Relaxed structures: amorphous SiO2/HfO2 with an oxide layer of 75% Y and 25% Yb

Each slab has the added oxide between SiO2 below and HfO2 above. Learned potentials melted, quenched and relaxed it. DFT then relaxed only its middle, for up to 12 steps.

A slab (Hf24O108Si24Y6Yb2), relaxed in r2SCAN:
164
Lattice="10.5 0 0 0 10.5 0 0 0 29" pbc="T T F"
O 5.556 5.339 5.177
O 2.915 6.08 5.204
O 3.831 10.454 5.216
O 4.749 7.971 5.297
O 6.627 9.704 5.32
O 1.243 9.675 5.451
O 7.293 3.114 5.729
Si 4.431 6.442 5.682
O 9.223 9.119 5.719
O 1.045 4.351 5.837
O 0.517 7.113 5.836
Si 5.069 9.499 5.756
Si 2.395 0.167 6.014
O 1.891 1.73 6.069
O 9.864 2.401 6.14
Si 1.555 5.878 6.093
Si 6.113 4.17 6.175
Si 0.204 8.68 6.227
Si 7.862 9.688 6.397
Si 0.844 2.901 6.574
O 4.822 3.277 6.647
Si 8.362 2.306 6.706
O 8.015 0.734 6.885
O 4.457 6.346 7.296
O 5.171 9.845 7.355
O 6.718 4.893 7.514
O 2.683 10.059 7.501
O 7.599 8.615 7.612
O 1.917 5.953 7.674
O 0.293 8.938 7.834
Si 4.509 2.993 8.227
O 8.348 3.036 8.177
O 0.941 3.118 8.187
Si 4.021 10.445 8.336
O 3.85 1.557 8.426
Si 3.371 5.82 8.359
Si 7.117 3.914 8.758
O 3.652 4.265 8.776
O 5.869 2.95 9.102
Si 7.719 8.388 9.215
Si 0.08 8.286 9.294
O 9.13 7.606 9.419
Si 0.736 3.176 9.809
O 3.436 6.58 9.774
O 3.947 9.875 9.826
O 6.643 7.396 9.891
O 7.461 4.843 10.016
O 0.968 7.147 10.017
O 7.85 9.804 10.048
O 0.075 1.702 10.135
O 0.254 9.552 10.214
O 10.219 4.322 10.279
O 2.096 3.27 10.627
Si 6.769 6.062 10.853
Si 2.342 7.031 10.894
Si 0.465 0.42 10.987
Si 3.295 9.905 11.339
O 1.985 0.383 11.518
Y 3.749 4.239 11.515
O 5.405 5.657 11.499
O 2.735 8.4 11.593
Si 8.144 10.241 11.595
Yb 10.306 5.538 11.902
O 9.673 0.311 12.03
O 2.02 5.883 11.976
O 7.975 6.364 12.004
O 7.29 0.98 12.111
O 4.841 2.642 12.143
O 4.401 10.232 12.405
O 7.865 8.943 12.502
Hf 5.505 1.207 13.211
Si 8.187 7.526 13.156
O 9.947 4.107 13.323
Y 8.972 2.201 13.419
O 9.759 7.358 13.513
O 6.853 2.299 14.332
O 0.463 1.802 14.54
O 7.205 7.409 14.461
O 3.979 1.677 14.577
O 4.77 6.193 14.767
O 5.778 10.137 14.774
O 9.781 9.814 15.089
Yb 0.432 3.903 15.292
Hf 0.179 8.012 15.292
O 0.832 6.053 15.384
Si 6.235 6.367 15.353
O 2.652 3.94 15.508
O 7.135 5.05 15.552
O 2.161 8.448 15.611
O 8.967 2.747 15.652
Y 3.85 10.194 15.748
Si 3.639 2.676 15.797
Y 2.943 6.279 15.885
Hf 7.046 3.193 16.07
Y 7.187 9.279 16.15
Hf 10.167 1.018 16.172
O 4.982 3.261 16.582
O 9.221 7.727 16.686
O 6.116 7.152 16.81
O 3.121 1.599 16.918
O 8.343 0.49 17.018
O 0.411 2.781 17.286
O 5.294 9.955 17.374
O 0.351 10.331 17.741
O 7.321 3.168 18.096
O 3.649 6.396 18.066
O 0.501 6.477 18.363
Hf 9.14 7.173 18.535
O 7.565 8.794 18.588
Y 3.878 2.87 18.757
Hf 5.578 6.655 18.756
O 7.545 5.929 18.923
Hf 8.871 10.374 18.854
Hf 0.65 3.079 19.191
O 2.19 4.39 19.285
Hf 5.855 10.138 19.25
O 2.134 1.603 19.398
Hf 2.086 6.537 19.408
O 2.315 8.518 19.426
Hf 1.413 10.258 19.408
O 7.394 0.855 19.548
O 5.309 4.752 19.645
Hf 7.453 4.033 19.706
O 9.932 8.637 19.729
O 4.751 1.209 19.799
O 10.134 1.237 19.817
O 9.586 4.421 19.765
O 5.063 8.261 19.778
O 0.881 3.051 21.397
O 6.131 3.051 21.395
O 0.882 6.551 21.399
O 6.132 6.552 21.397
O 0.885 10.046 21.402
O 6.133 10.049 21.398
O 8.854 3.05 21.59
O 3.604 3.059 21.591
O 3.603 6.561 21.593
O 8.855 6.554 21.593
O 3.604 10.056 21.593
O 8.856 10.05 21.593
Hf 4.719 1.307 21.879
Hf 9.97 1.301 21.88
Hf 4.719 4.809 21.879
Hf 9.969 4.802 21.88
Hf 4.722 8.308 21.881
Hf 9.973 8.302 21.885
Hf 7.382 3.05 22.98
Hf 2.134 3.057 22.981
Hf 2.134 6.557 22.985
Hf 7.384 6.551 22.982
Hf 2.136 10.055 22.986
Hf 7.385 10.05 22.982
O 0.838 1.307 23.355
O 3.28 1.308 23.404
O 6.087 1.305 23.354
O 8.529 1.301 23.404
O 0.838 4.807 23.355
O 3.28 4.809 23.405
O 6.088 4.805 23.354
O 8.529 4.799 23.403
O 0.842 8.302 23.36
O 3.286 8.309 23.412
O 6.092 8.303 23.355
O 8.534 8.303 23.41

A slab (Hf24O108Si24Y6Yb2), relaxed in r2SCAN:
164
Lattice="10.5 0 0 0 10.5 0 0 0 29" pbc="T T F"
O 7.792 6.409 5.226
O 9.318 0.576 5.339
O 5.131 6.697 5.334
O 4.4 3.028 5.416
O 6.5 4.325 5.379
O 0.735 9.336 5.363
O 9.634 3.344 5.51
O 1.735 3.892 5.601
O 2.828 7.731 5.623
O 7.236 1.981 5.664
O 10.344 5.91 5.717
Si 6.416 5.857 5.8
Si 8.843 1.992 6
Si 5.953 2.95 5.981
O 9.013 8.357 5.979
Si 0.259 4.372 6.12
Si 9.833 9.723 6.076
Si 9.035 6.769 6.181
Si 2.049 9.017 6.221
Si 3.193 3.701 6.329
O 2.794 10.474 6.328
Si 3.943 6.858 6.436
O 3.531 5.275 6.81
O 6.294 5.914 7.43
O 3.059 2.506 7.451
O 9.304 1.963 7.568
O 5.747 2.725 7.57
Si 2.815 0.906 7.681
O 0.318 4.396 7.747
O 4.352 7.884 7.673
O 1.593 8.544 7.703
O 9.842 10.011 7.676
O 8.743 6.346 7.754
Si 10.226 0.905 8.402
O 1.346 0.961 8.372
Si 7.461 5.685 8.532
O 3.918 0.04 8.566
O 7.516 4.09 8.849
Si 4.073 8.918 8.935
Si 6.373 2.933 9.039
Si 1.119 4.806 9.131
Si 1.35 7.982 9.209
O 0.999 6.404 9.265
O 2.726 4.512 9.38
O 7.12 1.639 9.661
O 7.012 6.513 9.826
O 2.811 8.341 9.819
O 5.3 8.956 9.949
O 10.196 1.417 9.967
O 5.072 3.286 9.962
O 0.148 8.721 9.96
O 0.457 3.889 10.325
O 2.524 2.213 10.547
Si 3.529 3.576 10.456
O 8.513 10.046 10.613
Si 0.82 2.347 10.743
Si 7.549 0.78 10.967
Si 9.545 8.88 11.15
Si 7.243 6.856 11.408
O 8.733 7.507 11.425
Si 5.363 9.281 11.554
O 6.262 0.143 11.682
O 3.728 4.059 11.979
O 6.185 7.951 12.041
O 8.123 1.825 12.132
O 7.085 5.494 12.228
O 0.788 1.879 12.277
O 4.004 9.718 12.287
O 10.28 9.323 12.479
Y 2.913 0.997 12.84
Yb 5.596 4.33 13.036
Yb 10.071 0.573 13.506
Si 7.458 1.779 13.689
O 5.888 2.223 13.662
O 1.525 0.059 14.246
O 8.097 0.464 14.288
O 8.053 3.045 14.632
O 3.171 1.95 14.798
O 5.663 5.199 14.867
O 0.011 2.211 15.067
O 2.993 7.165 15.38
O 10.49 7.233 15.406
Y 1.424 5.539 15.458
Y 1.519 8.758 15.566
Si 9.289 3.069 15.704
Y 5.08 1.798 15.831
O 9.871 4.597 15.835
Hf 1.642 1.328 16.009
Y 8.434 6.593 15.963
O 3.227 4.634 16.096
Hf 4.741 6.401 16.108
O 6.459 7.556 16.132
O 5.944 10.472 16.203
O 0.202 10.37 16.524
O 2.88 10.392 16.672
O 8.955 2.746 17.266
Hf 6.515 9.181 17.54
O 1.467 2.681 17.633
O 4.412 2.627 17.727
O 1.273 5.442 17.733
O 8.513 8.01 17.676
O 8.406 5.461 17.838
O 4.632 8.004 17.817
O 4.883 5.43 17.857
O 1.409 8.392 17.944
Hf 3.192 4.306 18.064
Hf 10.055 4.437 18.177
Hf 9.896 9.489 18.163
O 8.058 10.406 18.189
Hf 3.335 9.473 18.4
O 5.169 10.419 18.741
O 10.359 0.536 19.325
Y 8.34 1.73 19.264
Hf 1.35 6.944 19.44
O 2.833 0.559 19.517
Hf 4.71 1.716 19.482
Hf 1.313 1.827 19.521
O 3.047 5.785 19.532
Hf 4.989 6.72 19.5
Hf 8.225 6.802 19.461
O 10.121 5.809 19.664
O 6.591 8.229 19.676
O 10.132 3.146 19.798
O 6.448 2.614 19.851
O 3.043 3.098 19.895
O 6.624 5.721 19.869
O 10.05 8.32 19.884
O 3.027 8.269 19.984
O 1.297 1.884 21.565
O 4.795 1.885 21.564
O 8.296 1.886 21.566
O 1.297 7.136 21.556
O 4.798 7.137 21.556
O 8.299 7.137 21.558
O 1.298 4.411 21.755
O 4.794 4.411 21.752
O 8.296 4.413 21.754
O 1.297 9.663 21.754
O 4.802 9.664 21.753
O 8.3 9.665 21.751
Hf 3.046 3.294 22.047
Hf 6.545 3.297 22.044
Hf 10.046 3.296 22.046
Hf 3.05 8.548 22.037
Hf 6.551 8.548 22.038
Hf 10.048 8.548 22.04
Hf 1.298 0.631 23.148
Hf 4.8 0.632 23.147
Hf 8.299 0.632 23.148
Hf 1.299 5.884 23.142
Hf 4.796 5.884 23.14
Hf 8.297 5.885 23.142
O 3.045 1.924 23.523
O 6.543 1.929 23.52
O 10.049 1.927 23.52
O 3.046 7.177 23.509
O 6.548 7.18 23.512
O 10.05 7.178 23.514
O 3.048 4.734 23.571
O 6.545 4.739 23.566
O 10.046 4.737 23.569
O 3.05 9.982 23.567
O 6.552 9.985 23.569
O 10.046 9.983 23.572

A slab (Hf24O108Si24Y6Yb2), relaxed in r2SCAN:
164
Lattice="10.5 0 0 0 10.5 0 0 0 29" pbc="T T F"
O 3.676 7.601 5.134
O 5.307 5.463 5.349
O 3.082 10.198 5.267
O 2.122 2.226 5.43
O 2.661 4.949 5.424
O 0.123 4.007 5.625
O 5.762 9.239 5.64
Si 3.829 6.07 5.731
Si 4.127 9.036 5.812
O 0.396 0.261 5.858
O 7.866 4.524 5.882
O 7.292 7.121 5.874
O 8.358 9.813 5.937
Si 1.979 0.696 6.006
O 8.884 2.026 5.983
Si 1.704 3.715 5.987
Si 6.698 5.622 6.229
Si 9.169 3.607 6.308
Si 7.172 8.71 6.306
Si 9.377 0.523 6.436
O 3.804 6.419 7.313
O 4.008 9.13 7.429
O 2.336 0.606 7.601
O 1.901 3.538 7.589
O 6.119 5.39 7.781
O 9.402 3.874 7.893
O 7.287 8.563 7.94
O 9.405 0.626 8.062
O 8.967 6.445 8.176
Si 3.455 10.267 8.425
Si 4.685 5.792 8.505
Si 9.754 5.168 8.797
O 0.86 5.498 8.85
O 4.608 0.813 8.947
Si 8.414 7.812 8.851
Si 2.069 4.276 9.008
O 9.801 8.752 9.032
O 3.664 4.633 9.056
Si 9.751 10.374 9.458
O 2.705 9.381 9.55
O 4.95 6.674 9.844
O 8.395 0.026 10.322
O 1.641 3.412 10.252
O 9.248 5.052 10.327
O 7.764 7.631 10.296
O 0.56 0.19 10.359
Y 1.386 7.86 10.395
Si 4.751 0.944 10.563
O 5.845 10.328 10.992
O 5.206 2.413 11.083
O 2.669 6.361 11.185
O 3.362 0.629 11.318
Si 4.284 6.439 11.355
Si 1.774 0.172 11.541
Si 7.349 10.312 11.503
O 10.036 7.753 11.677
Si 8.712 4.969 11.842
Si 8.46 7.714 11.775
O 9.747 2.211 11.896
O 7.614 3.752 11.877
O 4.908 4.975 11.894
O 1.753 9.162 12.137
Y 1.072 3.351 12.26
Si 4.759 3.444 12.267
O 7.73 9.033 12.449
O 7.974 6.314 12.481
O 7.49 1.028 12.589
Si 8.351 2.439 12.561
O 4.735 7.369 12.571
O 1.575 1.259 12.754
O 3.271 3.101 12.797
O 9.911 4.768 12.911
O 5.534 3.031 13.681
Hf 3.491 1.349 13.975
O 5.125 0.355 14.148
O 8.18 2.785 14.169
Yb 1.528 8.495 14.179
Y 4.831 6.439 14.522
O 2.351 10.367 14.61
Y 7.028 0.091 14.772
Si 6.729 3.34 14.757
O 6.807 4.929 14.939
Y 9.053 5.582 14.916
O 10.459 7.204 14.989
O 2.954 5.261 15.059
O 3.381 7.964 15.232
O 7.11 8.602 15.351
O 3.132 1.992 15.819
O 0.319 4.695 15.847
O 0.273 9.54 15.785
O 0.093 2.006 15.901
O 6.665 2.321 16.035
Si 1.79 5.34 16.136
Hf 1.438 0.619 16.18
O 5.351 6.859 16.679
O 8.623 6.752 16.854
Hf 10.255 7.944 16.902
O 1.722 6.809 16.966
Hf 6.981 7.985 17.216
Hf 3.7 8.056 17.174
Hf 0.043 3.162 17.486
O 2.003 4.33 17.468
O 8.737 4.265 17.45
O 2.285 9.632 17.5
O 5.326 9.3 17.555
O 8.709 9.28 17.584
Yb 3.582 2.912 17.802
O 5.453 3.995 17.751
Hf 7.247 2.952 17.972
O 1.473 1.707 18.103
O 9.126 1.858 18.297
O 6.764 1.221 18.756
O 3.803 6.739 18.768
O 10.337 6.94 18.824
O 7.012 6.625 18.921
O 3.868 1.256 19.024
Hf 8.834 5.634 19.037
Hf 8.765 0.05 19.124
Hf 5.314 5.445 19.15
Hf 2.084 0.128 19.238
Y 1.796 5.812 19.185
Hf 5.346 10.404 19.238
O 0.018 4.295 19.49
O 0.157 9.872 19.578
O 7.189 4.142 19.662
O 3.654 4.238 19.681
O 3.609 9.332 19.743
O 7.126 9.402 19.715
O 1.877 0.153 21.305
O 5.377 0.156 21.299
O 8.868 0.155 21.301
O 1.879 5.405 21.309
O 5.382 5.408 21.311
O 8.871 5.406 21.313
O 1.882 2.876 21.498
O 5.378 2.879 21.503
O 8.877 2.879 21.501
O 1.88 8.126 21.5
O 5.383 8.126 21.504
O 8.879 8.126 21.5
Hf 0.13 3.993 21.79
Hf 3.63 3.992 21.791
Hf 7.128 3.996 21.794
Hf 0.129 9.241 21.786
Hf 3.632 9.24 21.784
Hf 7.13 9.242 21.785
Hf 1.879 1.403 22.888
Hf 5.378 1.402 22.887
Hf 8.876 1.405 22.887
Hf 1.881 6.656 22.892
Hf 5.382 6.655 22.897
Hf 8.879 6.656 22.896
O 0.122 0.108 23.257
O 3.632 0.106 23.258
O 7.125 0.109 23.259
O 0.131 2.549 23.31
O 3.627 2.548 23.317
O 7.128 2.551 23.317
O 0.131 5.359 23.264
O 3.63 5.358 23.266
O 7.127 5.359 23.275
O 0.13 7.801 23.315
O 3.631 7.8 23.315
O 7.133 7.804 23.319

A slab (Hf24O108Si24Y6Yb2), relaxed in r2SCAN:
164
Lattice="10.5 0 0 0 10.5 0 0 0 29" pbc="T T F"
O 2.317 4.683 5.271
O 10.159 4.002 5.434
O 4.77 3.497 5.465
O 4.715 6.122 5.542
O 7.372 3.883 5.823
Si 3.841 4.795 5.864
O 1.594 2.268 6.045
Si 1.159 3.825 6.06
O 6.919 7.622 6.076
O 6.469 1.469 6.297
Si 6.066 3.047 6.348
O 2.811 0.039 6.418
Si 8.874 3.632 6.385
O 8.157 9.908 6.418
Si 5.41 7.195 6.552
O 4.389 8.449 6.62
O 8.982 2.022 6.679
O 9.612 7.793 6.832
Si 7.846 0.887 6.974
Si 8.081 8.376 6.959
Si 2.26 1.358 7.194
Si 3.17 9.232 7.311
O 3.602 4.779 7.463
O 1.856 8.238 7.477
O 1.033 4.197 7.647
O 8.996 4.578 7.708
O 5.712 3.369 7.92
O 3.384 2.216 8.006
Si 0.318 7.854 7.953
O 5.585 6.609 8.067
O 1.217 0.791 8.297
Si 4.162 3.597 8.405
O 7.567 8.204 8.519
O 7.768 0.681 8.56
Si 10.361 4.846 8.561
O 0.245 6.421 8.726
O 3.718 9.927 8.687
O 10.392 9.069 8.929
Si 6.411 7.343 9.267
Si 0.525 10.451 9.432
O 4.098 4.09 9.897
Si 8.228 1.13 10.044
O 10.294 4.218 10.046
O 7.149 6.184 10.147
O 9.896 0.803 10.218
O 7.95 2.674 10.286
O 5.596 8.262 10.271
Si 3.307 9.643 10.29
O 1.721 10.326 10.555
O 2.869 8.082 10.68
O 7.569 0.37 11.31
O 4.23 10.401 11.325
Si 4.269 4.319 11.479
Si 9.841 4.268 11.599
Si 7.024 5.801 11.701
O 3.42 5.668 11.815
O 5.868 4.606 11.869
O 8.34 4.842 11.985
Y 6.04 9.45 12.003
O 3.906 2.926 12.142
Si 2.977 7.202 12.05
Y 0.702 1.002 12.332
Y 7.401 2.702 12.348
O 9.851 2.818 12.341
O 0.292 5.33 12.308
O 6.867 6.999 12.751
O 1.659 7.271 13.017
O 4.098 7.934 12.964
O 10.164 9.932 13.235
O 6.098 1.624 13.495
Si 0.487 6.297 13.582
O 2.315 0.711 13.705
Hf 4.066 1.746 13.787
O 9.655 7.247 13.879
O 4.941 10.068 14.057
Si 9.479 8.877 14.231
Si 4.221 8.657 14.44
O 7.865 9.095 14.391
O 3.043 3.336 14.519
O 0.763 5.357 14.863
O 6.938 4.732 15.034
Y 7.214 6.905 15.026
Y 6.612 0.341 15.421
O 5.33 7.88 15.383
O 2.946 8.882 15.41
O 0.613 2.001 15.6
Yb 1.491 10.43 15.605
O 4.709 1.678 15.728
O 7.716 2.209 15.697
Hf 1.599 3.707 15.67
O 10.227 9.039 15.664
Si 7.108 3.633 16.152
O 8.297 7.038 17.144
O 8.199 10.369 17.199
O 2.922 0.237 17.306
Y 9.53 1.815 17.319
O 3.049 3.615 17.294
O 5.847 3.594 17.292
O 8.284 3.98 17.276
O 5.593 0.016 17.483
O 0.399 3.917 17.463
O 3.045 6.763 17.46
Yb 4.219 8.625 17.466
O 0.353 10.495 17.55
O 5.599 6.784 17.64
O 0.299 7.09 17.611
Hf 4.293 1.714 17.662
Hf 9.606 8.823 17.701
Hf 9.586 5.485 17.927
Hf 4.241 5.264 17.962
Hf 1.703 0.101 19.036
O 8.014 1.834 18.982
Hf 1.739 7.077 19.032
Hf 6.935 7.112 19.027
Hf 6.964 10.496 18.962
Hf 1.662 3.513 19.076
Hf 7 3.552 19.111
O 2.774 8.819 19.061
O 8.132 8.768 19.142
O 2.847 1.865 19.192
O 8.099 5.388 19.307
O 0.325 1.885 19.416
O 5.538 1.893 19.392
O 2.834 5.224 19.39
O 5.619 8.781 19.445
O 5.537 5.12 19.518
O 0.292 5.339 19.527
O 0.281 8.834 19.468
O 6.697 0.048 21.122
O 1.446 0.055 21.114
O 1.444 3.557 21.118
O 6.695 3.554 21.121
O 1.44 7.064 21.116
O 6.692 7.053 21.12
O 4.171 0.055 21.315
O 9.42 0.056 21.309
O 4.171 3.555 21.315
O 9.419 3.557 21.31
O 4.167 7.055 21.312
O 9.415 7.058 21.31
Hf 0.036 1.806 21.599
Hf 5.287 1.804 21.608
Hf 0.033 5.309 21.601
Hf 5.283 5.307 21.606
Hf 0.035 8.807 21.598
Hf 5.285 8.805 21.605
Hf 2.699 0.054 22.7
Hf 7.954 0.052 22.701
Hf 2.699 3.554 22.702
Hf 7.951 3.554 22.703
Hf 2.696 7.057 22.7
Hf 7.949 7.055 22.702
O 1.408 1.808 23.071
O 3.848 1.804 23.128
O 6.66 1.807 23.077
O 9.1 1.804 23.123
O 1.404 5.311 23.071
O 3.845 5.306 23.128
O 6.658 5.307 23.076
O 9.098 5.306 23.125
O 1.407 8.811 23.072
O 3.847 8.803 23.128
O 6.658 8.804 23.078
O 9.1 8.806 23.125

A slab (Hf24O108Si24Y6Yb2), relaxed in r2SCAN:
164
Lattice="10.5 0 0 0 10.5 0 0 0 29" pbc="T T F"
O 1.498 8.148 5.021
O 9.318 9.075 5.123
O 4.139 8.991 5.151
O 3.448 6.298 5.441
O 6.758 9.815 5.39
Si 2.994 7.885 5.624
Si 0.307 8.926 5.812
O 0.81 10.486 5.915
Si 8.231 9.89 6.049
Si 5.265 9.789 6.077
O 5.073 0.924 6.251
O 8.931 0.849 6.441
O 4.364 3.748 6.482
O 0.397 2.699 6.693
Si 3.603 5.219 6.702
Si 0.012 1.104 6.804
Si 4.455 2.186 7.088
O 2.082 4.79 7.132
O 2.825 8.132 7.232
O 10.45 8.149 7.23
O 2.952 1.601 7.287
O 5.263 8.869 7.454
O 8.076 9.159 7.482
Si 1.056 3.74 7.802
O 4.382 6.175 7.809
O 8.307 6.559 7.901
Si 4.171 7.804 8.09
Si 9.045 8.014 8.06
O 0.596 0.721 8.302
O 5.297 2.321 8.487
Si 2.056 1.378 8.62
O 6.665 4.502 8.602
O 10.365 4.466 8.608
Si 8.363 5.146 8.793
O 1.809 2.944 9.058
Si 6.173 3.164 9.559
O 9.436 8.263 9.622
O 2.855 0.576 9.719
O 4.18 8.01 9.674
O 6.807 1.873 10.346
O 8.262 5.188 10.43
O 8.538 0.029 10.522
O 6.073 9.613 10.542
O 6.37 6.887 10.58
Si 9.678 9.425 10.743
O 0.596 10.158 10.701
O 5.742 4.168 10.807
Si 5.363 8.176 10.767
Si 7.044 0.384 11.036
Si 2.097 0.127 11.095
Si 6.775 5.425 11.174
O 2.884 9.418 11.731
O 3.118 5.782 11.949
O 2.14 1.362 12.153
Y 2.352 3.719 12.181
O 9.563 8.768 12.24
O 4.901 7.904 12.323
O 6.926 0.337 12.627
O 6.859 5.409 12.801
Si 3.737 6.864 12.922
O 0.578 4.399 13.022
Yb 2.839 9.953 13.699
Si 9.987 8.534 13.777
O 2.799 7.775 13.883
O 3.452 3.455 14.008
O 0.068 6.994 13.962
O 4.589 6.016 14.076
Y 6.732 9.368 14.147
Si 0.299 5.316 14.286
Si 6.194 5.728 14.27
O 0.757 9.394 14.416
O 8.73 8.663 14.734
O 4.694 9.797 14.681
O 6.796 7.111 14.844
O 2.682 1.082 15.192
O 9.56 4.954 15.222
O 1.674 5.608 15.16
Si 3.407 2.53 15.296
O 6.179 4.682 15.509
Hf 1.598 7.622 15.57
O 4.897 2.168 15.902
O 9.405 0.51 16.083
Y 3.722 5.212 16.065
O 6.685 0.032 16.248
Y 8.55 6.575 16.166
Hf 4.517 0.215 16.425
Yb 0.941 0.394 16.445
O 2.561 3.329 16.434
O 2.577 9.382 16.417
O 10.452 7.68 16.78
O 2.968 6.996 16.904
Si 8.095 0.479 16.965
Y 6.358 3.631 17.544
O 8.018 1.944 17.751
O 3.572 1.297 17.985
O 8.387 4.549 18.023
O 0.816 1.83 18.114
O 4.244 4.185 18.161
O 6.113 5.81 18.185
O 8.179 7.345 18.221
O 4.636 9.616 18.162
O 0.89 9.762 18.303
O 8.198 9.968 18.291
O 0.88 4.335 18.362
Hf 2.785 8.482 18.384
Hf 2.575 3.069 18.538
Hf 9.712 3.136 18.587
Y 6.163 8.106 18.739
Hf 9.927 8.253 18.775
O 1.302 7.328 19.119
O 4.067 7.284 19.293
O 6.041 1.628 19.48
Hf 4.351 0.545 19.789
Hf 4.759 5.499 19.799
Hf 7.859 5.702 19.771
Hf 0.894 0.534 19.89
Hf 7.72 0.644 19.919
Hf 0.862 5.591 19.931
O 9.562 1.622 19.958
O 9.652 6.732 20.09
O 2.605 1.776 20.167
O 2.741 4.565 20.221
O 2.73 9.663 20.185
O 9.706 4.244 20.301
O 6.366 4.25 20.278
O 9.84 9.571 20.346
O 6.251 9.722 20.326
O 6.378 6.863 20.435
O 4.487 0.242 21.948
O 1.003 5.499 21.948
O 1.002 0.25 21.953
O 8.007 0.244 21.953
O 4.503 5.495 21.951
O 7.985 5.498 21.953
O 4.496 2.966 22.135
O 7.991 2.972 22.141
O 1.002 8.222 22.14
O 4.5 8.218 22.142
O 0.997 2.976 22.151
O 8.003 8.222 22.15
Hf 2.75 4.089 22.432
Hf 6.242 4.091 22.436
Hf 9.744 4.087 22.433
Hf 2.75 9.34 22.434
Hf 6.249 9.333 22.432
Hf 9.753 9.341 22.44
Hf 0.998 1.503 23.537
Hf 4.494 1.502 23.529
Hf 7.994 1.505 23.531
Hf 1.002 6.755 23.531
Hf 4.499 6.752 23.535
Hf 7.998 6.751 23.537
O 2.746 0.211 23.909
O 6.244 0.211 23.896
O 9.752 0.213 23.911
O 2.751 5.462 23.903
O 6.244 5.46 23.914
O 9.747 5.462 23.9
O 2.751 2.654 23.96
O 6.241 2.652 23.96
O 9.74 2.652 23.959
O 2.749 7.904 23.961
O 6.248 7.902 23.962
O 9.754 7.902 23.963

A slab (Hf24O108Si24Y6Yb2), relaxed in r2SCAN:
164
Lattice="10.5 0 0 0 10.5 0 0 0 29" pbc="T T F"
O 9.98 6.447 5.041
O 8.835 9.25 5.062
O 1.002 4.284 5.387
O 8.344 1.584 5.468
Si 9.176 7.733 5.679
O 4.013 0.08 5.843
O 3.7 4.014 5.804
O 8.813 4.104 5.782
O 5.351 8.254 5.835
O 2.123 1.965 5.908
Si 10.143 5.045 5.881
O 7.734 7.048 5.872
Si 8.335 0.041 5.99
O 6.27 3.27 6.053
Si 2.203 3.553 6.213
Si 7.845 2.907 6.304
O 1.362 9.98 6.266
O 6.756 10.362 6.33
O 5.545 5.747 6.423
Si 2.582 0.539 6.495
Si 5.262 9.753 6.459
Si 5.084 4.227 6.621
Si 6.294 7.138 6.552
O 10.095 8.07 6.976
O 9.394 0.018 7.246
Si 0.196 9.522 7.331
O 10.331 5.324 7.484
O 1.98 3.914 7.801
O 7.871 2.614 7.919
O 4.989 9.603 8.046
O 2.798 0.661 8.094
O 6.611 7.559 8.1
O 4.756 4.007 8.19
Si 0.583 4.335 8.53
O 10.26 2.956 8.703
O 0.914 9.46 8.78
Si 6.045 8.779 9.039
Si 8.774 2.662 9.243
Si 2.072 10.468 9.43
O 7.346 9.634 9.623
Si 5.041 4.007 9.765
O 8.771 1.236 9.982
O 1.02 4.941 9.954
O 8.377 3.893 10.147
O 5.621 2.538 10.155
O 6.073 5.133 10.243
O 2.855 9.277 10.15
O 8.267 6.542 10.26
Y 9.52 8.137 10.266
O 3.594 4.227 10.401
O 5.249 8.339 10.357
O 1.363 0.947 10.522
Si 7.941 0.151 10.835
Si 7.605 5.189 10.823
O 4.548 0.341 11.002
Si 2.178 4.513 11.046
Si 4.144 9.26 11.13
Si 5.449 1.592 11.449
O 0.416 7.448 11.514
O 6.901 0.92 11.798
O 1.722 3.187 11.848
O 8.833 9.683 11.772
Si 1.101 1.678 12.011
O 2.308 5.718 12.088
O 7.765 4.923 12.377
O 10.108 1.87 12.595
O 3.873 8.804 12.598
O 4.859 2.405 12.682
Si 1.041 6.551 12.675
O 2.102 0.937 13.101
Y 9.209 3.836 13.468
O 0.056 5.535 13.485
O 1.488 7.503 13.878
Hf 3.594 2.01 14.144
Y 2.549 9.329 14.145
Y 8.679 10.051 14.284
O 3.953 0.329 14.94
O 7.474 3.503 14.869
O 6.88 0.884 15.012
O 7.172 8.78 15.11
O 2.341 3.047 15.28
O 9.817 8.557 15.424
O 10.442 0.612 15.472
Yb 0.302 6.589 15.511
O 4.061 8.13 15.523
Si 6.586 2.354 15.596
O 4.997 2.825 15.573
O 10.031 3.667 15.731
O 8.748 5.956 15.689
Y 5.517 9.742 15.989
O 2.528 5.884 16.114
O 1.666 8.356 16.277
Hf 0.757 2.236 16.365
Si 2.992 7.412 16.476
Yb 3.643 4.158 16.72
Hf 8.238 4.341 16.66
Y 8.039 7.707 16.762
Hf 0.278 9.675 17.009
O 1.908 0.619 17.069
O 7.198 2.468 17.127
O 6.648 5.425 17.409
O 8.838 9.814 17.492
O 10.062 7.16 17.771
O 9.922 1.816 17.939
O 2.221 3.06 17.911
O 5.984 0.099 17.967
O 3.368 7.437 18.019
O 6.221 7.926 18.203
Hf 7.857 0.797 18.427
O 9.118 4.512 18.486
O 4.199 4.838 18.837
O 1.29 9.629 18.943
Hf 2.478 0.867 18.987
Hf 5.967 6.141 19.109
Hf 9.875 6.193 19.448
O 3.829 9.94 19.54
Hf 9.89 2.985 19.573
Hf 2.604 8.264 19.625
Hf 5.807 9.292 19.615
Hf 2.704 3.84 19.744
O 0.763 4.596 19.795
O 3.825 2.129 19.868
O 7.859 6.54 19.949
O 7.548 10.033 19.898
O 8.152 2.104 19.979
O 1.099 1.928 20.082
O 1.015 7.156 20.137
O 4.59 7.378 20.149
O 2.657 3.264 21.706
O 6.162 3.268 21.708
O 9.659 3.265 21.702
O 2.672 8.518 21.713
O 6.168 8.519 21.718
O 9.663 8.514 21.715
O 2.663 0.741 21.903
O 6.164 0.745 21.909
O 9.664 0.74 21.896
O 2.663 5.994 21.9
O 6.163 5.995 21.907
O 9.664 5.993 21.901
Hf 0.912 1.859 22.187
Hf 4.412 1.859 22.194
Hf 7.915 1.86 22.19
Hf 0.914 7.11 22.195
Hf 4.415 7.111 22.2
Hf 7.915 7.113 22.2
Hf 2.66 4.524 23.287
Hf 6.162 4.525 23.292
Hf 9.661 4.523 23.285
Hf 2.665 9.776 23.294
Hf 6.165 9.777 23.299
Hf 9.665 9.778 23.293
O 0.912 0.427 23.718
O 4.412 0.427 23.723
O 7.918 0.428 23.72
O 0.91 3.234 23.655
O 4.411 3.234 23.661
O 7.912 3.235 23.659
O 0.912 5.674 23.716
O 4.409 5.673 23.723
O 7.914 5.675 23.72
O 0.917 8.485 23.664
O 4.415 8.487 23.669
O 7.915 8.486 23.672
